Relaxed surfaces of Mo2P (Pnnm)

Miller indices refer to the conventional cell with roughly a = 14.1 Å, b = 11.2 Å, c = 3.3 Å. A slab's termination, or an adsorbate's site, needn't be the most stable one. Unless it was free, the lattice is the bulk crystal's, which may come from another functional.

A (010) slab (24 Mo and 12 P atoms), relaxed in r2SCAN:
36
Lattice="3.2283 0 0 0 14.0033 0 0 0 26.2941" pbc="T T F"
P 1.614 12.96 7.351
P 1.614 2.427 8.018
Mo 0 0.54 8.39
Mo 0 11.361 8.363
Mo 0 7.942 9.152
P 1.614 9.769 9.191
Mo 1.614 5.88 9.398
Mo 0 3.472 9.519
Mo 1.614 12.768 9.959
Mo 1.614 1.288 10.467
Mo 0 10.535 11.084
P 1.614 3.997 11.226
Mo 1.614 8.102 11.264
Mo 0 5.71 11.627
Mo 0 13.624 12.179
P 1.614 11.767 12.403
Mo 0 2.774 12.555
P 0 8.116 13.052
P 1.614 1.114 13.242
Mo 1.614 9.776 13.739
P 0 4.766 13.891
Mo 1.614 6.622 14.115
Mo 1.614 12.712 14.667
Mo 0 1.101 15.03
P 0 10.999 15.068
Mo 1.614 3.533 15.21
Mo 0 8.29 15.827
Mo 0 5.766 16.335
Mo 1.614 10.474 16.775
Mo 0 12.882 16.896
Mo 1.614 0.94 17.142
P 0 2.767 17.103
Mo 1.614 4.359 17.931
Mo 1.614 7.542 17.904
P 0 9.429 18.277
P 0 5.959 18.944

A (421) slab (120 Mo and 60 P atoms), relaxed in r2SCAN:
180
Lattice="13.1624 0 0 6.3344 17.9644 0 0 0 24.9022" pbc="T T F"
P 8.052 0.321 7.334
P 11.998 14.427 7.258
P 11.954 2.879 7.53
P 2.946 8.153 7.593
P 8.087 4.21 7.668
Mo 5.661 4.945 7.719
P 9.081 8.909 7.824
P 6.434 11.381 7.831
Mo 8.883 11.405 7.788
P 4.701 1.072 7.917
P 2.127 3.388 7.949
Mo 11.927 11.929 7.868
Mo 9.574 14.043 7.937
Mo 13.867 15.91 7.905
Mo 9.606 2.16 7.971
Mo 4.499 9.913 8.034
P 18.588 15.925 7.966
Mo 13.225 4.869 8.105
Mo 8.103 6.624 8.061
P 12.341 9.581 8.05
Mo 10.381 4.83 8.231
Mo 13.781 7.545 8.187
Mo 6.876 13.838 8.17
Mo 16.357 17.035 8.227
Mo 6.726 2.322 8.332
Mo 3.075 5.654 8.32
P 16.38 11.985 8.294
Mo 10.602 16.603 8.307
Mo 12.462 0.407 8.514
Mo 11.051 7.462 8.465
Mo 14.639 10.28 8.541
Mo 14.122 13.213 8.534
Mo 7.731 16.436 8.493
Mo 16.88 14.331 8.703
Mo 5.221 7.154 8.824
Mo 2.435 1.138 8.921
Mo 4.232 3.307 9.472
Mo 7.155 9.523 9.487
P 10.39 12.493 9.505
P 12.544 16.698 9.655
P 10.553 0.966 9.809
Mo 10.185 10.103 9.813
Mo 11.982 14.323 9.807
Mo 8.165 0.231 9.912
P 14.604 6.252 9.912
Mo 11.684 3.079 9.996
Mo 7.928 12.231 9.972
Mo 6.521 4.946 10.061
Mo 16.005 8.162 10.123
Mo 5.189 11.972 10.054
P 13.604 1.642 10.188
P 7.511 7.189 10.208
Mo 14.714 15.221 10.179
P 9.481 17.233 10.245
Mo 8.924 3.065 10.256
Mo 12.266 5.842 10.264
P 4.843 9.591 10.257
Mo 5.089 0.694 10.411
Mo 1.455 3.842 10.378
Mo 12.705 11.558 10.439
Mo 8.989 14.887 10.388
Mo 9.461 5.763 10.544
Mo 6.214 14.627 10.49
P 6.601 2.576 10.631
Mo 12.946 8.724 10.561
P 10.648 7.901 10.729
Mo 17.221 16.673 10.706
P 14.889 10.148 10.838
Mo 15.417 12.495 10.791
Mo 3.775 5.46 10.904
P 17.098 14.278 11.019
Mo 7.119 17.295 10.989
Mo 5.561 7.699 11.591
P 8.765 10.715 11.647
Mo 2.574 1.555 11.735
Mo 10.423 12.498 11.916
P 10.951 14.891 11.938
Mo 8.597 8.348 12.008
P 15.245 17.152 11.976
Mo 10.064 1.323 12.124
P 12.963 4.474 12.088
Mo 6.422 10.446 12.137
Mo 12.924 16.388 12.059
Mo 13.143 13.451 12.249
Mo 4.826 3.201 12.309
Mo 14.475 6.378 12.294
Mo 3.688 10.146 12.287
Mo 10.63 4.054 12.449
P 5.881 5.396 12.424
P 7.794 15.466 12.443
Mo 7.283 1.232 12.453
P 3.292 7.785 12.459
P 18.367 17.855 12.478
Mo 13.087 2.086 12.594
Mo 7.398 13.105 12.616
Mo 9.773 16.873 12.609
Mo 11.105 9.8 12.654
P 4.95 0.813 12.814
Mo 7.85 3.964 12.779
Mo 11.324 6.863 12.843
Mo 4.663 12.805 12.765
P 9.002 6.099 12.926
Mo 15.651 14.903 12.895
P 13.296 8.36 12.964
Mo 13.825 10.753 12.986
Mo 2.177 3.732 13.167
P 15.482 12.536 13.255
Mo 5.524 15.552 13.311
Mo 3.966 5.956 13.913
P 7.15 8.973 13.883
Mo 7.311 17.791 13.998
Mo 8.831 10.756 14.112
P 9.359 13.103 14.065
Mo 7.027 6.578 14.196
P 13.6 15.35 14.174
P 11.312 2.711 14.271
Mo 11.301 14.527 14.341
Mo 4.871 8.624 14.412
Mo 14.787 17.488 14.358
Mo 3.296 1.444 14.525
Mo 12.824 4.592 14.491
Mo 15.259 8.364 14.515
Mo 11.542 11.693 14.463
Mo 8.989 2.221 14.646
P 6.242 13.66 14.645
Mo 11.982 17.409 14.638
P 4.309 3.645 14.715
P 14.767 6.018 14.657
Mo 9.533 8.03 14.723
P 16.736 16.062 14.694
Mo 11.392 0.34 14.841
Mo 5.896 11.279 14.849
Mo 8.243 15.089 14.779
Mo 6.23 2.208 14.906
Mo 16.32 11.02 14.931
Mo 9.748 5.056 14.99
P 9.644 16.999 14.99
P 7.36 4.32 15.093
Mo 12.265 8.928 15.096
Mo 14.062 13.148 15.089
P 11.704 6.553 15.247
Mo 13.681 1.979 15.43
P 13.857 10.758 15.397
Mo 17.093 13.728 15.416
Mo 2.316 4.149 15.981
Mo 5.864 16.097 16.078
Mo 7.368 8.92 16.2
Mo 5.451 4.879 16.388
Mo 3.354 6.815 16.41
Mo 10.125 10.038 16.369
Mo 9.609 12.971 16.361
Mo 13.196 15.789 16.438
Mo 11.187 2.965 16.57
Mo 13.646 6.648 16.595
P 7.868 11.266 16.608
Mo 8.011 17.597 16.582
Mo 7.532 0.456 16.671
Mo 7.891 6.216 16.675
Mo 4.21 9.413 16.733
Mo 10.467 15.706 16.716
Mo 4.688 0.418 16.797
Mo 16.145 16.627 16.842
Mo 8.307 3.127 16.931
P 5.66 7.326 16.936
Mo 6.586 13.338 16.869
P 11.906 13.67 16.852
P 2.624 1.899 16.954
P 13.212 4.214 16.985
Mo 10.381 7.341 16.997
Mo 14.673 9.208 16.966
Mo 12.32 11.322 17.034
Mo 15.365 11.846 17.114
P 4.651 11.87 17.071
P 15.166 14.342 17.078
Mo 12.252 0.341 17.183
P 9.826 1.077 17.234
P 8.139 15.098 17.309
P 5.96 2.407 17.372
P 9.861 4.965 17.568
P 12.25 8.824 17.644

A (100) slab (24 Mo and 12 P atoms), relaxed in r2SCAN:
36
Lattice="3.2283 0 0 0 11.47 0 0 0 29.5707" pbc="T T F"
P 1.614 0.676 6.972
Mo 0 10.645 8.161
Mo 0 1.809 8.538
P 1.614 8.956 8.974
P 1.614 3.022 9.891
Mo 1.614 0.232 10.068
Mo 0 4.798 10.18
Mo 1.614 6.958 10.326
Mo 0 9.471 10.873
Mo 0 2.035 11.593
Mo 1.614 4.502 12.43
Mo 0 6.871 12.398
P 1.614 8.629 12.507
Mo 1.614 11.256 12.607
P 1.614 2.3 13.397
P 0 4.998 14.195
Mo 0 9.39 14.16
Mo 0 0.953 14.656
Mo 1.614 6.688 14.915
Mo 1.614 3.655 15.411
P 1.614 10.733 15.376
P 0 8.035 16.173
Mo 0 5.521 16.963
P 0 2.894 17.064
Mo 0 10.237 17.141
Mo 1.614 1.136 17.172
Mo 1.614 7.77 17.978
Mo 1.614 3.736 18.697
Mo 0 1.223 19.245
Mo 1.614 10.533 19.391
Mo 0 5.967 19.502
P 0 8.757 19.679
P 0 3.221 20.597
Mo 1.614 7.544 21.032
Mo 1.614 4.91 21.41
P 0 6.411 22.598

A (110) slab (48 Mo and 24 P atoms), relaxed in r2SCAN with the first 35 atoms held:
72
Lattice="3.2283 0 0 0 18.1012 0 0 0 31.5047" pbc="T T F"
Mo 0 0.979 11.714
Mo 1.614 3.311 11.953
Mo 1.614 16.636 12.246
P 1.614 13.604 12.322
Mo 0 11.733 12.468
P 1.614 7.214 12.613
Mo 0 5.603 13.338
Mo 0 8.705 13.613
Mo 0 14.65 13.721
P 0 2.8 13.759
P 1.614 10.517 13.863
P 0 17.323 13.905
Mo 1.614 1.035 14.166
Mo 1.614 12.64 14.988
Mo 1.614 3.965 15.059
Mo 1.614 6.868 15.27
Mo 1.614 16.295 15.341
Mo 1.614 9.798 16.163
P 0 11.612 16.424
P 1.614 0.316 16.466
P 0 8.033 16.57
Mo 0 14.285 16.608
Mo 0 2.129 16.716
Mo 0 5.23 16.991
P 1.614 3.619 17.716
Mo 0 17.201 17.861
P 1.614 15.33 18.007
Mo 1.614 12.298 18.082
Mo 1.614 7.522 18.376
Mo 0 9.854 18.615
Mo 1.614 1.125 19.008
P 0 5.914 19.294
Mo 0 3.518 19.545
Mo 0 14.584 19.657
P 0 12.187 19.909
P 0 4.509 7.254
Mo 1.614 2.681 7.558
P 1.614 11.141 7.602
P 0 0.72 7.662
Mo 0 6.834 7.846
Mo 0 12.915 8.225
Mo 0 16.352 8.176
P 1.614 14.702 8.672
P 1.614 8.043 8.996
Mo 0 9.872 9.044
Mo 1.614 4.99 9.251
Mo 1.614 0.349 9.577
Mo 0 2.627 9.657
Mo 1.614 12.049 10.097
P 0 16.808 10.431
Mo 0 7.286 10.744
Mo 0 14.407 10.669
P 0 4.901 11.042
Mo 1.614 9.727 11.276
Mo 1.614 16.976 20.275
Mo 0 8.248 20.605
Mo 1.614 10.611 20.89
P 1.614 2.635 21.081
Mo 1.614 5.77 21.128
Mo 0 0.829 21.377
P 1.614 14.595 21.458
Mo 0 12.93 22.205
Mo 0 3.786 22.522
Mo 0 16.016 22.475
Mo 1.614 8.156 22.783
P 0 10.028 22.769
P 1.614 17.806 23.021
P 0 6.366 23.083
Mo 1.614 2.062 23.53
Mo 1.614 11.465 23.846
Mo 1.614 13.897 23.944
Mo 1.614 4.998 24.132

A (421) slab (96 Mo and 48 P atoms), relaxed in RPBE:
144
Lattice="13.2572 0 0 6.3735 18.1213 0 0 0 22.7748" pbc="T T F"
P 12.093 14.539 7.249
P 8.106 0.293 7.349
P 12.077 2.856 7.525
P 2.931 8.21 7.555
P 8.182 4.201 7.729
Mo 5.702 4.964 7.702
P 9.088 8.974 7.806
P 6.449 11.451 7.782
Mo 8.917 11.501 7.775
P 4.743 1.064 7.929
Mo 12.053 12.012 7.884
Mo 9.642 14.138 7.927
Mo 9.719 2.114 7.956
P 2.128 3.37 8.003
P 12.408 9.624 8.035
Mo 4.49 9.987 8.002
Mo 13.971 16.036 7.96
Mo 13.361 4.869 8.095
Mo 8.176 6.637 8.064
P 18.724 16.027 8.05
Mo 13.862 7.573 8.179
Mo 6.939 13.909 8.196
Mo 10.509 4.819 8.253
Mo 3.087 5.684 8.316
P 16.484 12.072 8.293
Mo 10.702 16.718 8.343
Mo 16.475 17.161 8.257
Mo 6.798 2.307 8.362
Mo 11.093 7.519 8.471
Mo 14.713 10.352 8.522
Mo 14.203 13.305 8.547
Mo 7.794 16.548 8.532
Mo 12.6 0.379 8.558
Mo 16.976 14.432 8.74
Mo 5.222 7.15 8.832
Mo 2.469 1.106 8.944
Mo 4.285 3.331 9.445
Mo 7.177 9.591 9.447
P 10.438 12.566 9.514
P 10.642 0.945 9.839
Mo 10.2 10.174 9.8
Mo 12.042 14.428 9.797
P 12.636 16.823 9.763
Mo 8.232 0.266 9.936
P 14.702 6.269 9.94
Mo 11.796 3.07 10.013
Mo 5.236 12.016 10.026
Mo 7.934 12.303 10.021
Mo 6.53 4.979 10.102
Mo 16.116 8.228 10.126
Mo 9.021 3.136 10.234
Mo 12.305 5.892 10.224
P 7.506 7.248 10.206
P 13.736 1.632 10.255
P 4.868 9.643 10.256
Mo 14.81 15.387 10.256
P 9.558 17.347 10.298
Mo 5.129 0.706 10.444
Mo 9.045 14.966 10.405
Mo 1.465 3.864 10.467
Mo 12.725 11.627 10.482
Mo 9.461 5.801 10.573
Mo 13.029 8.762 10.571
Mo 6.271 14.737 10.565
P 6.699 2.583 10.683
Mo 17.391 16.798 10.741
P 10.67 7.948 10.755
P 14.972 10.223 10.822
Mo 15.549 12.601 10.808
Mo 3.821 5.556 10.93
Mo 7.168 17.411 11.044
P 17.208 14.401 11.063
Mo 5.579 7.794 11.73
P 8.797 10.804 11.711
Mo 2.553 1.528 11.845
Mo 8.613 8.407 12.034
Mo 10.455 12.604 11.966
P 11.032 14.982 11.953
P 15.335 17.257 12.02
P 12.932 4.501 12.092
Mo 10.17 1.283 12.202
Mo 6.476 10.468 12.21
Mo 12.975 16.443 12.204
Mo 4.908 3.22 12.308
Mo 14.502 6.378 12.331
Mo 13.279 13.578 12.292
Mo 3.702 10.239 12.369
Mo 10.61 3.948 12.541
P 5.895 5.452 12.52
P 3.189 7.858 12.477
Mo 11.194 9.818 12.519
P 7.879 15.562 12.519
Mo 7.326 1.192 12.55
Mo 9.888 16.978 12.649
P 18.498 17.957 12.569
Mo 13.1 2.104 12.673
Mo 7.511 13.189 12.749
P 4.929 0.814 12.835
Mo 7.835 4.014 12.762
Mo 11.398 6.817 12.839
Mo 4.813 12.902 12.754
P 8.989 6.139 12.936
P 13.368 8.382 13.012
Mo 13.962 10.778 12.978
Mo 15.804 15.031 12.975
Mo 2.088 3.753 13.33
P 15.566 12.639 13.261
Mo 5.57 15.614 13.328
Mo 3.905 5.978 13.831
Mo 7.525 18.056 13.943
Mo 9.029 10.773 14.035
Mo 7.03 6.705 14.216
Mo 4.953 8.657 14.243
Mo 11.801 11.9 14.228
Mo 11.291 14.853 14.253
Mo 14.912 17.686 14.304
Mo 12.833 4.777 14.413
Mo 15.303 8.487 14.432
Mo 3.287 1.4 14.459
Mo 9.121 2.265 14.522
Mo 9.529 8.044 14.518
P 9.52 13.133 14.481
Mo 5.808 11.296 14.579
Mo 12.142 17.633 14.596
Mo 11.454 0.447 14.711
Mo 6.27 2.215 14.68
P 7.28 9.178 14.725
P 13.596 15.582 14.74
P 4.245 3.713 14.772
Mo 9.912 4.97 14.819
P 14.888 6.02 14.846
Mo 12.034 9.169 14.815
Mo 16.362 11.067 14.847
Mo 8.257 15.218 14.773
Mo 13.952 13.193 14.891
P 11.449 2.883 15.046
Mo 17.087 13.705 15
P 6.298 13.754 14.993
P 16.916 16.231 14.969
Mo 13.929 2.12 15.073
P 7.554 4.228 15.25
P 9.816 16.995 15.22
P 11.524 6.791 15.426
P 13.911 10.666 15.526

A (421) slab with N added as an adsorbate (96 Mo, 1 N and 48 P atoms), relaxed in RPBE with the first 75 atoms held:
145
Lattice="13.2572 0 0 6.3735 18.1213 0 0 0 22.7748" pbc="T T F"
P 12.093 14.539 5.999
P 8.106 0.293 6.099
P 12.077 2.856 6.275
P 2.931 8.21 6.305
P 8.182 4.201 6.479
Mo 5.702 4.964 6.452
P 6.449 11.451 6.532
Mo 8.917 11.501 6.525
P 9.088 8.974 6.556
Mo 12.053 12.012 6.634
P 4.743 1.064 6.679
Mo 9.719 2.114 6.706
Mo 9.642 14.138 6.677
Mo 13.971 16.036 6.71
P 2.128 3.37 6.753
Mo 13.361 4.869 6.845
Mo 8.176 6.637 6.814
P 12.408 9.624 6.785
Mo 4.49 9.987 6.752
P 18.724 16.027 6.8
Mo 13.862 7.573 6.929
Mo 6.939 13.909 6.946
Mo 10.509 4.819 7.003
P 16.484 12.072 7.043
Mo 16.475 17.161 7.007
Mo 6.798 2.307 7.112
Mo 3.087 5.684 7.066
Mo 10.702 16.718 7.093
Mo 11.093 7.519 7.221
Mo 12.6 0.379 7.308
Mo 14.713 10.352 7.272
Mo 14.203 13.305 7.297
Mo 7.794 16.548 7.282
Mo 16.976 14.432 7.49
Mo 5.222 7.15 7.582
Mo 2.469 1.106 7.694
Mo 4.285 3.331 8.195
Mo 7.177 9.591 8.197
P 10.438 12.566 8.264
Mo 10.2 10.174 8.55
Mo 12.042 14.428 8.547
P 12.636 16.823 8.513
P 10.642 0.945 8.589
Mo 8.232 0.266 8.686
P 14.702 6.269 8.69
Mo 11.796 3.07 8.763
Mo 5.236 12.016 8.776
Mo 7.934 12.303 8.771
Mo 6.53 4.979 8.852
Mo 16.116 8.228 8.876
P 13.736 1.632 9.005
Mo 9.021 3.136 8.984
Mo 12.305 5.892 8.974
P 7.506 7.248 8.956
P 4.868 9.643 9.006
Mo 14.81 15.387 9.006
P 9.558 17.347 9.048
Mo 5.129 0.706 9.194
Mo 1.465 3.864 9.217
Mo 12.725 11.627 9.232
Mo 9.045 14.966 9.155
Mo 9.461 5.801 9.323
Mo 13.029 8.762 9.321
Mo 6.271 14.737 9.315
P 6.699 2.583 9.433
P 10.67 7.948 9.505
Mo 17.391 16.798 9.491
P 14.972 10.223 9.572
Mo 15.549 12.601 9.558
Mo 3.821 5.556 9.68
P 17.208 14.401 9.813
Mo 7.168 17.411 9.794
Mo 5.579 7.794 10.48
P 8.797 10.804 10.461
Mo 2.553 1.528 10.595
Mo 10.463 12.602 10.719
P 11.029 14.981 10.699
P 15.327 17.243 10.743
P 12.903 4.499 10.837
Mo 8.617 8.408 10.779
Mo 10.174 1.256 10.963
Mo 6.479 10.464 10.954
Mo 13.284 13.569 11.041
Mo 12.973 16.433 10.957
Mo 4.866 3.251 11.083
Mo 14.487 6.388 11.077
Mo 3.701 10.248 11.114
P 3.173 7.878 11.228
Mo 10.58 3.917 11.304
P 5.867 5.466 11.279
Mo 11.193 9.818 11.267
P 7.894 15.56 11.272
P 18.507 17.934 11.313
Mo 7.289 1.192 11.361
Mo 13.078 2.095 11.421
Mo 9.896 16.983 11.401
Mo 7.794 4.019 11.528
Mo 4.842 12.893 11.49
Mo 7.535 13.191 11.506
P 4.894 0.832 11.585
Mo 11.387 6.798 11.6
P 8.983 6.129 11.68
Mo 13.969 10.781 11.734
Mo 15.824 15.006 11.729
P 13.344 8.384 11.757
Mo 2.037 3.775 12.043
P 15.587 12.625 12.015
Mo 5.596 15.591 12.069
Mo 3.869 6.021 12.58
Mo 7.533 18.058 12.684
Mo 9.019 10.78 12.788
Mo 7.023 6.75 12.948
Mo 4.954 8.666 12.995
Mo 11.807 11.898 12.971
Mo 11.295 14.865 12.993
Mo 15.09 17.545 13.049
Mo 3.281 1.424 13.23
Mo 12.808 4.774 13.159
Mo 15.271 8.51 13.179
P 9.535 13.134 13.248
Mo 9.034 2.221 13.321
Mo 9.524 8.064 13.26
Mo 5.835 11.291 13.325
Mo 11.436 0.413 13.445
Mo 6.092 2.472 13.426
P 13.612 15.566 13.406
Mo 12.191 17.722 13.358
P 7.281 9.192 13.518
Mo 8.293 15.226 13.526
N 7.42 0.925 13.608
P 4.046 3.792 13.576
Mo 9.891 5.002 13.578
P 14.837 6.062 13.595
Mo 12.029 9.172 13.571
Mo 16.373 11.05 13.607
Mo 13.968 13.177 13.639
P 11.385 2.866 13.71
P 17.003 16.142 13.742
Mo 13.908 2.12 13.807
Mo 17.135 13.646 13.756
P 6.344 13.744 13.757
P 7.519 4.354 14
P 9.875 16.989 13.968
P 11.517 6.792 14.18
P 13.925 10.648 14.278

A (010) slab (24 Mo and 12 P atoms), relaxed in RPBE:
36
Lattice="3.2499 0 0 0 14.1426 0 0 0 26.3919" pbc="T T F"
P 1.625 13.097 7.349
P 1.625 2.451 8.044
Mo 0 0.55 8.411
Mo 0 11.479 8.351
Mo 0 8.039 9.145
P 1.625 9.876 9.198
Mo 1.625 5.957 9.451
Mo 0 3.506 9.56
Mo 1.625 12.897 9.975
Mo 1.625 1.31 10.51
Mo 0 10.63 11.097
P 1.625 4.034 11.281
Mo 1.625 8.17 11.282
Mo 0 5.758 11.699
Mo 0 13.756 12.215
P 1.625 11.876 12.424
Mo 0 2.791 12.62
P 0 8.183 13.089
P 1.625 1.112 13.303
Mo 1.625 9.862 13.772
P 0 4.805 13.968
Mo 1.625 6.685 14.177
Mo 1.625 12.83 14.693
Mo 0 1.099 15.11
P 0 11.105 15.111
Mo 1.625 3.559 15.295
Mo 0 8.381 15.882
Mo 0 5.826 16.417
Mo 1.625 10.578 16.832
Mo 0 13.029 16.941
Mo 1.625 0.968 17.247
P 0 2.804 17.194
Mo 1.625 4.408 18.041
Mo 1.625 7.621 17.981
P 0 9.523 18.348
P 0 6.025 19.043

A (010) slab with N added as an adsorbate (48 Mo, 1 N and 24 P atoms), relaxed in RPBE with the first 52 atoms held:
73
Lattice="6.4998 0 0 0 14.1426 0 0 0 26.3919" pbc="T T F"
P 1.625 13.097 6.099
P 4.875 13.097 6.099
P 1.625 2.451 6.794
P 4.875 2.451 6.794
Mo 0 11.479 7.101
Mo 3.25 11.479 7.101
Mo 0 0.55 7.161
Mo 3.25 0.55 7.161
Mo 0 8.039 7.895
Mo 3.25 8.039 7.895
P 1.625 9.876 7.948
P 4.875 9.876 7.948
Mo 1.625 5.957 8.201
Mo 4.875 5.957 8.201
Mo 0 3.506 8.31
Mo 3.25 3.506 8.31
Mo 1.625 12.897 8.725
Mo 4.875 12.897 8.725
Mo 1.625 1.31 9.26
Mo 4.875 1.31 9.26
Mo 0 10.63 9.847
Mo 3.25 10.63 9.847
P 1.625 4.034 10.031
P 4.875 4.034 10.031
Mo 1.625 8.17 10.032
Mo 4.875 8.17 10.032
Mo 0 5.758 10.449
Mo 3.25 5.758 10.449
Mo 0 13.756 10.965
Mo 3.25 13.756 10.965
P 1.625 11.876 11.174
P 4.875 11.876 11.174
Mo 0 2.791 11.37
Mo 3.25 2.791 11.37
P 0 8.183 11.839
P 3.25 8.183 11.839
P 1.625 1.112 12.053
P 4.875 1.112 12.053
Mo 1.625 9.862 12.522
Mo 4.875 9.862 12.522
P 0 4.805 12.718
P 3.25 4.805 12.718
Mo 1.625 6.685 12.927
Mo 4.875 6.685 12.927
Mo 1.625 12.83 13.443
Mo 4.875 12.83 13.443
Mo 0 1.099 13.86
Mo 3.25 1.099 13.86
P 0 11.105 13.861
P 3.25 11.105 13.861
Mo 1.625 3.559 14.045
Mo 4.875 3.559 14.045
Mo 3.26 8.388 14.629
Mo 6.489 8.388 14.629
Mo 0.02 5.864 15.194
Mo 3.23 5.864 15.194
Mo 1.625 10.486 15.558
Mo 4.875 10.627 15.581
Mo 0.039 13.04 15.726
Mo 3.211 13.04 15.726
Mo 4.875 1.088 15.949
P 3.301 2.942 15.927
P 6.448 2.942 15.927
Mo 1.625 1.299 16.105
Mo 4.875 7.648 16.743
Mo 1.625 4.448 16.843
Mo 1.625 7.627 16.769
N 1.625 13.543 16.758
Mo 4.875 4.493 16.864
P 3.259 9.509 17.111
P 6.49 9.509 17.111
P 0.014 6.063 17.851
P 3.236 6.063 17.851

A (010) slab with N added as an adsorbate (48 Mo, 1 N and 24 P atoms), relaxed in RPBE with the first 52 atoms held:
73
Lattice="6.4998 0 0 0 14.1426 0 0 0 26.3919" pbc="T T F"
P 1.625 13.097 6.099
P 4.875 13.097 6.099
P 1.625 2.451 6.794
P 4.875 2.451 6.794
Mo 0 11.479 7.101
Mo 3.25 11.479 7.101
Mo 0 0.55 7.161
Mo 3.25 0.55 7.161
Mo 0 8.039 7.895
Mo 3.25 8.039 7.895
P 1.625 9.876 7.948
P 4.875 9.876 7.948
Mo 1.625 5.957 8.201
Mo 4.875 5.957 8.201
Mo 0 3.506 8.31
Mo 3.25 3.506 8.31
Mo 1.625 12.897 8.725
Mo 4.875 12.897 8.725
Mo 1.625 1.31 9.26
Mo 4.875 1.31 9.26
Mo 0 10.63 9.847
Mo 3.25 10.63 9.847
P 1.625 4.034 10.031
P 4.875 4.034 10.031
Mo 1.625 8.17 10.032
Mo 4.875 8.17 10.032
Mo 0 5.758 10.449
Mo 3.25 5.758 10.449
Mo 0 13.756 10.965
Mo 3.25 13.756 10.965
P 1.625 11.876 11.174
P 4.875 11.876 11.174
Mo 0 2.791 11.37
Mo 3.25 2.791 11.37
P 0 8.183 11.839
P 3.25 8.183 11.839
P 1.625 1.112 12.053
P 4.875 1.112 12.053
Mo 1.625 9.862 12.522
Mo 4.875 9.862 12.522
P 0 4.805 12.718
P 3.25 4.805 12.718
Mo 1.625 6.685 12.927
Mo 4.875 6.685 12.927
Mo 1.625 12.83 13.443
Mo 4.875 12.83 13.443
Mo 0 1.099 13.86
Mo 3.25 1.099 13.86
P 0 11.105 13.861
P 3.25 11.105 13.861
Mo 1.625 3.559 14.045
Mo 4.875 3.559 14.045
Mo 0 8.401 14.628
Mo 3.25 8.402 14.642
Mo 0 5.901 15.204
Mo 3.25 5.875 15.195
Mo 1.628 10.593 15.573
Mo 4.872 10.592 15.572
Mo 3.25 13.104 15.553
Mo 0 12.96 15.728
P 0 3.098 15.835
P 3.25 2.917 15.969
Mo 1.493 1.232 16.114
Mo 5.007 1.232 16.114
Mo 1.632 7.688 16.761
Mo 4.868 7.689 16.761
Mo 1.655 4.517 16.862
Mo 4.845 4.517 16.862
N 0 0.229 17.029
P 0 9.572 17.119
P 3.25 9.578 17.134
P 0 6.102 17.846
P 3.25 6.132 17.849
